Relaxed structures: amorphous Si43Y36Mg21 oxide

A learned potential made each cell by melting and quenching, and set its density. DFT then relaxed only the atoms.

A cell of the glass (Mg6O50Si13Y12), relaxed in r2SCAN:
81
Lattice="10.2159 0 0 0 10.2159 0 0 0 10.2159" pbc="T T T"
O 3.701 8.021 0.068
O 6.786 7.791 0.16
O 8.627 9.525 0.362
O 0.552 4.314 0.571
O 9.774 6.644 0.566
O 6.584 0.886 0.916
O 2.949 5.36 0.854
Y 0.524 0.019 1.018
O 8.975 2.53 1.107
O 4.716 3.575 1.365
Mg 6.359 6.368 1.537
O 2.766 10.041 1.538
O 1.336 2.014 1.621
Si 0.197 3.13 1.625
Si 3.477 8.566 1.576
Mg 6.732 9.346 1.599
O 7.623 4.888 1.95
Y 6.689 2.595 2.132
Si 3.875 4.892 2.116
Y 1.111 6.015 2.128
Mg 3.162 1.604 2.194
O 4.986 8.657 2.262
O 2.48 7.69 2.576
O 4.952 5.897 2.755
O 10.164 9.277 2.98
O 0.136 3.924 3.066
O 2.82 4.343 3.224
O 7.532 8.369 3.151
O 4.775 1.526 3.425
O 9.663 6.699 3.434
Si 9.092 8.23 3.673
Y 8.449 4.857 4.049
O 7.476 2.88 4.09
O 2.28 1.334 4.261
Y 5.416 8.032 4.302
Si 3.852 0.985 4.664
O 3.818 9.582 4.835
Y 1.621 3.421 4.876
Y 1.489 9.105 4.851
O 7.185 6.456 5.177
O 9.372 8.504 5.257
O 9.787 4.006 5.697
O 4.715 6.278 5.726
Y 6.558 2.294 5.9
O 6.482 9.373 5.944
O 4.249 1.838 5.983
O 2.404 7.459 6.052
O 2.51 4.728 6.412
Si 6.217 5.852 6.369
O 6.323 4.282 6.54
Si 3.249 6.159 6.513
Mg 8.026 7.964 6.555
O 1.129 9.833 6.924
O 0.883 2.303 7.016
Si 9.647 3.191 7.091
O 8.387 2.177 7.172
Si 5.998 9.737 7.446
O 6.603 6.787 7.616
Si 1.079 0.901 7.928
O 5.928 1.1 7.851
Mg 4.084 1.799 7.96
O 4.769 8.907 7.982
O 3.636 6.315 8.089
Y 2.631 8.519 8.303
O 7.396 9.423 8.316
O 9.717 4.11 8.4
O 1.148 6.533 8.545
O 2.557 0.833 8.596
O 8.982 7.616 8.612
O 4.117 3.464 9.002
Y 2.135 4.7 9.027
O 10.167 0.975 9.086
Mg 5.181 7.151 9.102
Y 7.901 1.333 9.386
Si 0.157 7.348 9.468
Si 7.957 8.501 9.548
O 0.98 8.677 9.817
O 6.748 3.247 9.856
Si 5.289 3.963 9.987
O 5.679 5.507 10.074
Y 8.551 4.745 10.161

A cell of the glass (Mg7O48Si13Y10), relaxed in r2SCAN:
78
Lattice="10.0463 0 0 0 10.0463 0 0 0 10.0463" pbc="T T T"
O 6.085 0.629 0.239
Y 4.119 9.383 0.268
O 9.386 0.059 0.444
Si 0.863 0.708 0.482
Y 8.78 7.078 0.499
O 5.758 3.241 0.796
Si 8.854 3.798 1.058
O 7.871 5.107 1.087
O 3.897 1.343 1.301
Si 5.518 1.739 1.323
Y 2.315 3.245 1.49
O 0.29 4.309 1.456
O 4.442 5.702 1.455
O 7.349 8.455 1.532
O 1.263 1.311 1.922
Mg 6.135 4.822 2.102
O 8.497 2.734 2.293
O 10.029 7.178 2.427
O 4.837 8.709 2.414
Y 8.28 0.363 2.514
O 6.084 1.29 2.759
Si 6.383 8.202 2.82
O 2.269 8.639 2.905
Mg 0.354 5.378 3.247
O 2.273 4.965 3.341
O 6.131 6.676 3.319
O 3.602 2.843 3.437
Y 3.746 6.893 3.354
Si 0.77 8.221 3.385
Y 3.659 0.56 3.589
O 6.826 4.02 3.805
O 9.913 9.481 3.839
Si 8.189 3.189 3.906
O 7.068 9.139 3.92
Si 3.259 4.119 4.367
O 9.352 4.192 4.471
O 8.274 1.694 4.615
O 1.083 7.177 4.687
O 4.393 5.197 4.769
O 2.122 1.057 5.126
Mg 6.354 5.423 5.139
Mg 6.845 0.411 5.285
O 4.926 0.46 5.534
O 3.442 7.898 5.467
O 2.574 3.635 5.762
Y 9.961 0.421 5.909
Si 1.923 7.636 6.027
Si 2.363 2.126 6.312
O 6.399 7.151 6.318
Mg 9.026 4.857 6.394
O 9.012 6.766 6.501
O 7.995 9.33 6.576
O 7.155 4.397 6.714
O 1.217 8.882 6.806
Si 7.819 7.698 6.955
Si 4.784 0.727 7.128
O 0.975 2.044 7.094
O 2.221 6.578 7.238
O 3.543 1.751 7.37
Y 4.541 7.19 7.365
O 6.143 1.477 7.626
O 8.912 1.465 7.797
O -0.001 4.147 7.918
O 4.622 9.398 8.03
Si 9.951 2.588 8.385
Y 6.509 3.591 8.501
Mg 1.282 5.408 8.605
O 7.636 7.879 8.613
Mg 1.57 8.194 8.699
Y 7.626 0.077 8.824
O 5.076 5.37 8.79
O 0.435 6.904 9.435
O 3.586 7.304 9.543
O 0.922 2.108 9.615
O 8.585 3.058 9.668
O 2.7 4.709 9.809
O 1.941 9.708 9.888
Si 3.967 5.722 9.955

A cell of the glass (Mg6O47Si13Y10), relaxed in r2SCAN:
76
Lattice="9.9805 0 0 0 9.9805 0 0 0 9.9805" pbc="T T T"
O 0.404 1.398 0.036
Si 7.143 3.121 0.1
Mg 4.19 6.487 0.051
O 5.455 2.839 0.196
O 6.546 9.273 0.287
O 0.988 4.506 0.644
O 7.991 1.97 0.815
Si 7.286 6.148 0.762
O 7.518 4.475 0.982
O 5.775 6.423 1.22
O 2.026 9.088 1.276
Si 9.396 1.273 1.355
Si 3.54 9.723 1.417
O 2.862 6.102 1.667
O 8.233 6.965 1.783
O 9.065 9.748 1.845
Si 1.783 4.909 1.988
O 3.492 1.232 2.052
Y 0.351 7.88 2.338
O 4.524 8.754 2.265
Y 6.832 8.765 2.344
Y 4.631 3.174 2.413
O 0.016 2.157 2.596
O 2.556 3.688 2.758
O 0.592 5.486 3.028
Mg 4.025 6.972 3.031
O 6.859 2.715 3.173
Y 8.767 3.974 3.166
Mg 1.972 1.73 3.502
O 4.815 5.134 3.855
O 2.399 7.42 4.111
O 5.96 7.484 4.275
O 9.57 7.943 4.341
O 4.697 2.227 4.406
O 6.617 0.305 4.463
Si 6.32 1.909 4.485
O 7.495 5.263 4.525
O 1.854 9.971 4.592
Si 6.015 5.916 4.674
Si 2.501 8.634 5.227
O 1.936 2.746 5.334
Y 0.767 6.229 5.282
O 9.666 4.12 5.456
Y 3.834 3.858 5.741
O 6.832 2.65 5.845
Mg 5.765 9.043 5.77
O 9.479 1.626 5.905
Y 9.756 9.501 5.898
O 3.933 8.519 5.965
Si 0.515 2.827 6.082
O 5.633 5.616 6.264
O 1.442 8.138 6.43
O 2.539 5.415 6.512
Y 7.733 4.563 6.705
Mg 3.996 6.845 7.176
O 9.477 5.943 7.383
Mg 6.332 1.809 7.516
O 8.598 8.444 7.486
O 4.654 2.848 7.588
O 5.867 9.951 7.686
O 1.388 0.606 7.78
O 0.78 3.134 7.766
Si 8.933 7.173 8.388
O 7.403 3.214 8.505
O 5.231 7.581 8.579
Si 1.314 1.876 8.747
Y 1.467 5.352 8.692
O 2.773 7.022 8.749
Y 1.8 8.831 8.998
Si 4.14 3.171 9.07
Si 5.509 9.093 9.052
O 7.699 6.38 9.17
O 2.776 2.32 9.347
O 3.783 4.693 9.307
O 0.17 7.375 9.456
O 4.017 9.643 9.762

A cell of the glass (Mg6O50Si13Y12), relaxed in r2SCAN:
81
Lattice="10.2159 0 0 0 10.2159 0 0 0 10.2159" pbc="T T T"
O 2.676 0.082 0.133
Mg 3.8 3.266 0.211
O 7.292 4.978 0.248
Y 5.546 6.505 0.285
Si 2.931 8.802 0.716
O 10.001 4.188 1.026
Mg 0.698 10.087 0.987
Si 0.958 3.076 1.052
O 5.36 2.545 1.164
Si 8.238 8.002 1.157
O 4.375 8.299 1.238
O 9.281 6.725 1.295
O 0.331 1.668 1.562
O 4.357 5.164 1.591
O 9.111 9.299 1.646
Mg 8.486 0.994 1.827
O 2.321 3.611 1.898
O 1.791 8.732 1.894
O 6.946 7.42 2.052
O 6.439 0.23 2.243
Si 5.988 1.788 2.418
Y 8.104 4.779 2.388
O 7.482 2.553 2.699
Si 3.189 4.831 2.662
O 2.331 6.152 3.046
Y 0.503 7.352 2.978
Y 5.53 8.656 3.217
O 5.14 1.884 3.783
O 9.756 5.218 3.862
O 3.615 4.354 4.164
O 9.051 8.237 4.308
O 6.9 4.599 4.361
O 1.067 2.916 4.463
O 8.628 0.736 4.767
Si 0.205 4.186 4.93
O 5.323 6.78 4.871
Mg 3.175 6.304 4.966
O 6.656 9.277 5.043
Y 3.282 2.376 5.067
O 1.352 7.764 5.051
Y 6.95 2.465 5.175
O 3.695 8.678 5.232
Si 8.285 9.398 5.154
O 1.786 0.326 5.397
Mg 0.154 1.389 5.407
Si 6.401 5.693 5.452
Si 2.177 9.006 5.716
O 9.195 3.356 5.771
O 0.865 5.152 6.039
O 7.616 6.447 6.184
Y 9.656 6.998 6.22
O 5.166 1.929 6.3
O 5.632 4.835 6.666
Y 5.347 8.574 6.722
O 8.797 9.08 6.69
O 3.26 5.94 6.944
O 2.434 2.764 7.069
O 1.759 8.766 7.327
Si 9.154 2.946 7.42
O 3.846 0.043 7.505
O 10.038 1.568 7.488
O 7.582 2.628 7.533
Si 5.061 1.11 7.693
Si 4.633 5.588 7.725
O 6.331 0.069 7.835
Y 1.792 4.548 7.99
O 9.688 4.155 8.334
O 5.338 6.961 8.269
Y 2.009 1.011 8.353
O 0.303 6.785 8.458
Si 1.183 8.128 8.732
Y 8.354 10.004 8.72
O 4.797 2.081 8.935
O 4.246 4.774 9.078
O 0.334 9.405 9.309
Y 6.763 2.934 9.633
O 2.429 7.749 9.726
O 1.781 2.929 9.805
Mg 9.262 5.477 9.841
O 7.668 8.167 9.872
O 8.091 1.383 10.14

A cell of the glass (Mg7O48Si13Y10), relaxed in r2SCAN:
78
Lattice="10.0463 0 0 0 10.0463 0 0 0 10.0463" pbc="T T T"
Si 7.435 4.529 0.115
O 9.039 7.664 0.143
O 6.896 2.993 0.215
O 8.171 0.32 0.498
Y 4.473 3.596 0.517
Mg 1.525 1.032 0.656
O 0.718 2.935 0.677
O 0.825 5.686 0.66
O 4.265 9.239 0.678
Si 9.024 9.062 0.921
Si 1.137 4.3 1.437
O 0.467 9.503 1.431
O 5.03 1.617 1.491
O 7.739 5.092 1.672
Mg 9.273 6.36 1.703
O 2.704 4.218 1.907
Si 4.369 0.214 1.954
Y 7.153 1.434 2.056
O 8.223 8.354 2.271
O 2.832 0.422 2.467
O 5.335 4.354 2.48
O 0.111 4.558 2.732
Mg 1.623 8.984 2.94
Si 6.863 4.541 3.018
O 5.527 9.712 3.007
O 7.473 3.093 3.387
O 8.577 0.51 3.644
O 4.133 7.091 3.705
Mg 6.076 7.596 3.712
Y 3.665 4.968 3.829
Si 8.681 8.947 3.751
O 0.075 8.197 3.941
O 6.848 5.733 4.105
Si 0.418 4.14 4.308
O 0.912 2.599 4.383
O 1.584 5.216 4.656
O 7.544 8.405 4.728
O 2.536 8.894 4.779
Mg 5.777 0.122 4.971
Si 3.734 7.832 5.148
Y 2.252 1.126 5.217
O 4.545 1.589 5.221
O 9.176 4.286 5.232
Y 8.566 2.023 5.453
O 5.12 8.473 5.635
O 4.121 4.022 5.753
Y 0.808 7.1 5.774
O 6.642 3.334 6.07
Mg 7.577 5.194 6.062
O 3.094 6.724 6.11
O 0.423 0.37 6.194
Si 5.133 2.805 6.172
O 7.072 0.581 6.303
O 8.868 6.74 6.724
Mg 2.956 4.969 7.005
Y 7.227 8.29 6.951
O 2.444 2.141 7.158
O 6.2 6.207 7.324
O 8.872 2.358 7.572
O 1.153 4.993 7.601
O 0.991 8.268 7.663
Si 0.28 9.756 7.704
O 4.965 2.186 7.766
O 8.756 9.474 8.011
Si 3.489 1.528 8.233
O 3.648 9.946 8.249
Y 7.323 1.184 8.447
Y 0.574 3.025 8.447
O 4.088 4.829 8.586
Si 5.211 5.997 8.568
Y 10.033 6.461 8.682
O 6.128 9.31 8.732
O 0.852 0.703 8.861
O 4.412 7.376 8.941
O 8.679 4.75 9.22
Si 4.628 8.966 9.151
O 3.095 2.076 9.696
O 6.1 5.446 9.863

A cell of the glass (Mg6O50Si13Y12), relaxed in r2SCAN:
81
Lattice="10.2159 0 0 0 10.2159 0 0 0 10.2159" pbc="T T T"
Si 0.084 0.401 0.04
O 7.77 6.983 0.345
Y 1.604 7.754 0.476
O 7.88 4.382 0.609
O 7.259 1.105 0.779
Mg 8.722 2.547 0.869
O 0.388 3.558 0.914
O 2.074 5.535 0.904
O 3.702 8.293 0.948
Si 5.77 1.645 1
Y 4.128 4.445 1.016
Si 8.259 5.808 1.316
O 6.199 8.629 1.34
O 9.897 6.061 1.367
O 4.7 0.528 1.55
O 10.048 0.806 1.59
Si 0.784 4.915 1.732
Si 4.76 9.118 1.834
Y 8.194 9.385 1.754
O 5.705 2.988 1.876
O 2.929 3.176 2.565
O 4.853 5.46 2.724
Y 0.791 2.28 2.941
O 8.655 2.732 2.852
O 7.761 5.912 2.87
O 1.866 7.466 2.853
O 0.738 4.527 3.289
O 9.553 8.279 3.333
O 4.65 8.717 3.456
O 7.731 0.243 3.558
Y 6.493 4.12 3.567
Mg 3.563 6.574 3.666
Si 8.353 1.634 4.029
Si 0.83 8.016 3.955
Si 3.351 3.318 4.132
O 4.82 2.836 4.534
O 9.794 1.546 4.836
O 2.181 2.367 4.848
O 3.132 4.811 4.823
Y 8.381 6.986 4.757
O 1.461 9.149 4.908
O 7.334 2.454 4.983
O 0.461 6.826 5.085
Si 4.848 8.731 5.103
Y 0.921 4.599 5.547
O 4.046 7.384 5.545
Mg 2.303 0.518 5.597
O 8.845 4.947 5.588
O 6.45 8.464 5.59
O 4.331 10.154 5.688
O 6.34 5.157 5.845
Y 5.753 1.749 6.226
Si 7.68 4.678 6.702
O 8.788 8.207 6.78
Y 4.282 5.487 6.89
O 7.396 0.33 6.965
Si 7.307 8.934 6.996
Y 9.314 1.696 7.139
Y 1.117 7.778 7.067
O 2.101 5.675 7.216
O 1.257 0.255 7.332
O 0.301 3.465 7.314
O 4.499 3.229 7.388
O 7.443 3.221 7.462
O 7.909 5.611 8.004
O 3.605 0.967 8.317
O 6.728 8.295 8.347
O 2.576 8.604 8.549
Si 2.324 10.198 8.539
Si 3.968 2.511 8.737
Mg 8.627 7.283 8.797
Y 1.035 4.604 8.948
O 0.378 6.798 8.897
Mg 6.798 4.434 9.176
O 9.551 1.487 9.343
O 5.137 5.562 9.337
O 2.848 3.387 9.447
O 5.251 2.371 9.762
Mg 5.873 7.419 9.935
O 1.703 0.323 10.015
O 9.776 9.074 10.208
